Relaxed structures: I4/m Nb4N5(001) on Fm-3m TiN(100)

1 cell of Nb4N5(001) on 5 of TiN(100), with [010] along [01-3]; the film is strained by −2.5% and −2.5% in the plane and +1.4% along its normal. The learned potential PET-MAD placed the film on the substrate, for up to three pairs of terminations. DFT then relaxed up to 6 Å on each side of the interface, with the rest of the substrate held and the rest of the film rigid, and the same atoms of each slab alone.

The interface (60 N, 24 Nb and 30 Ti atoms), relaxed in r2SCAN+rVV10:
114
Lattice="2.9929 5.9858 0 -5.9858 2.9929 0 0 0 38.4" pbc="T T F"
N -5.984 2.993 7.3
N -2.991 2.993 7.3
N 0.001 2.993 7.3
N -2.991 5.985 7.3
N 0.001 5.985 7.3
Ti -1.496 1.494 7.483
Ti -4.489 4.487 7.483
Ti -1.496 4.487 7.483
Ti 1.497 4.487 7.483
Ti -1.496 7.48 7.483
N -1.497 1.495 9.463
Ti -2.995 2.991 9.484
Ti -0.002 2.991 9.484
N -4.49 4.488 9.463
N -1.497 4.488 9.463
N 1.496 4.488 9.463
Ti -2.995 5.984 9.484
Ti -0.002 5.984 9.484
Ti 2.991 5.984 9.484
N -1.497 7.481 9.463
Ti -1.499 1.496 11.564
N -2.993 2.992 11.593
N 0 2.992 11.593
Ti -4.492 4.489 11.564
Ti -1.499 4.489 11.564
Ti 1.494 4.489 11.564
N -2.993 5.984 11.593
N 0 5.985 11.593
N 2.992 5.984 11.593
Ti -1.499 7.482 11.564
N -1.499 1.495 13.688
Ti -2.991 2.993 13.705
Ti -0.003 2.996 13.706
N -4.492 4.489 13.688
N -1.498 4.489 13.664
N 1.495 4.489 13.688
Ti -2.994 5.982 13.705
Ti -0.005 5.984 13.706
Ti 2.991 5.985 13.704
N -1.498 7.483 13.688
Ti -1.497 1.491 15.814
N -2.993 2.993 15.82
N -0.003 2.995 15.82
Ti -4.497 4.488 15.814
Ti -1.499 4.489 15.757
Ti 1.5 4.49 15.813
N -2.994 5.983 15.82
N -0.004 5.984 15.82
N 2.991 5.985 15.791
Ti -1.499 7.487 15.813
N -1.494 1.486 17.918
Ti -2.925 3.027 17.943
Ti -0.037 3.063 17.942
N -4.501 4.484 17.918
N -1.499 4.489 17.87
N 1.504 4.493 17.918
Ti -2.959 5.915 17.942
Ti -0.073 5.951 17.942
Ti 2.99 5.985 17.887
N -1.503 7.491 17.918
N -2.959 2.961 20.05
N 0.029 3.029 20.05
N -3.026 5.948 20.049
N -0.039 6.016 20.049
N 2.991 5.985 20.041
Nb -1.427 1.533 20.096
Nb -4.453 4.419 20.096
Nb 1.457 4.559 20.099
Nb -1.57 7.445 20.097
N -1.538 1.442 22.224
Nb -0.101 3.001 22.242
Nb -2.987 3.091 22.243
N 1.549 4.45 22.224
N -4.546 4.527 22.224
N -1.498 4.488 22.225
Nb -0.011 5.886 22.241
Nb -2.895 5.976 22.242
N -1.46 7.535 22.223
Nb -1.403 1.482 24.346
Nb -4.505 4.394 24.346
Nb 1.507 4.583 24.345
Nb -1.593 7.495 24.345
N -2.951 2.958 24.413
N 0.032 3.035 24.414
N -3.029 5.942 24.414
N -0.044 6.019 24.415
N 2.991 5.985 24.371
N -1.536 1.458 26.535
Nb -2.986 3.079 26.547
N -4.524 4.529 26.535
N -1.497 4.487 26.535
N 1.529 4.451 26.533
N -1.465 7.522 26.533
Nb -0.093 2.999 26.553
Nb -0.013 5.898 26.554
Nb -2.903 5.976 26.551
Nb -1.421 1.454 28.7
N -2.93 3.01 28.728
N -0.019 3.055 28.73
Nb -4.532 4.413 28.703
Nb 1.538 4.561 28.702
N -2.974 5.92 28.728
N -0.06 5.966 28.729
Nb -1.571 7.52 28.701
N -2.991 8.976 28.662
Nb -0.039 2.909 30.72
Nb -3.068 3.031 30.716
Nb 0.078 5.939 30.715
Nb -2.949 6.06 30.714
N -1.558 1.503 30.905
N 1.491 4.424 30.903
N -4.477 4.544 30.904
N -1.437 7.472 30.902
N -1.495 4.487 31.125

The strained slab of I4/m Nb4N5(001) alone (30 N and 24 Nb atoms), relaxed in r2SCAN+rVV10:
54
Lattice="2.9929 5.9858 0 -5.9858 2.9929 0 0 0 25.6" pbc="T T F"
N -0.002 0.004 7.085
N -2.982 2.925 7.356
N 0.071 3.01 7.355
N -3.066 5.977 7.356
N -0.014 6.063 7.355
Nb -1.427 1.58 7.533
Nb -4.412 4.423 7.534
Nb 1.415 4.564 7.534
Nb -1.569 7.408 7.533
N -1.503 1.443 9.534
N -4.549 4.499 9.534
N 1.552 4.488 9.535
N -1.493 7.544 9.533
Nb -0.095 3.034 9.579
Nb -2.959 3.09 9.582
N -1.498 4.494 9.578
Nb -0.038 5.897 9.58
Nb -2.901 5.954 9.58
N -0.001 0.005 11.706
Nb -1.402 1.48 11.658
Nb -4.511 4.399 11.657
Nb 1.515 4.59 11.66
Nb -1.592 7.508 11.658
N -2.961 2.965 11.759
N 0.033 3.029 11.76
N -3.029 5.959 11.76
N -0.033 6.025 11.76
N -1.536 1.463 13.862
Nb -0.092 3.005 13.88
Nb -2.986 3.085 13.874
N -4.523 4.535 13.862
N -1.496 4.493 13.862
N 1.53 4.457 13.86
Nb -0.012 5.903 13.881
Nb -2.903 5.982 13.878
N -1.464 7.528 13.86
Nb -1.42 1.459 16.027
N -5.983 2.996 15.989
Nb -4.532 4.419 16.029
Nb 1.539 4.567 16.029
Nb -1.571 7.526 16.028
N -2.93 3.015 16.055
N -0.019 3.06 16.057
N -2.973 5.926 16.055
N -0.059 5.972 16.055
Nb -0.038 2.915 18.046
Nb -3.067 3.036 18.043
Nb 0.079 5.945 18.042
Nb -2.948 6.065 18.041
N -1.557 1.508 18.232
N 1.492 4.43 18.23
N -4.477 4.55 18.231
N -1.436 7.478 18.229
N -1.494 4.493 18.452
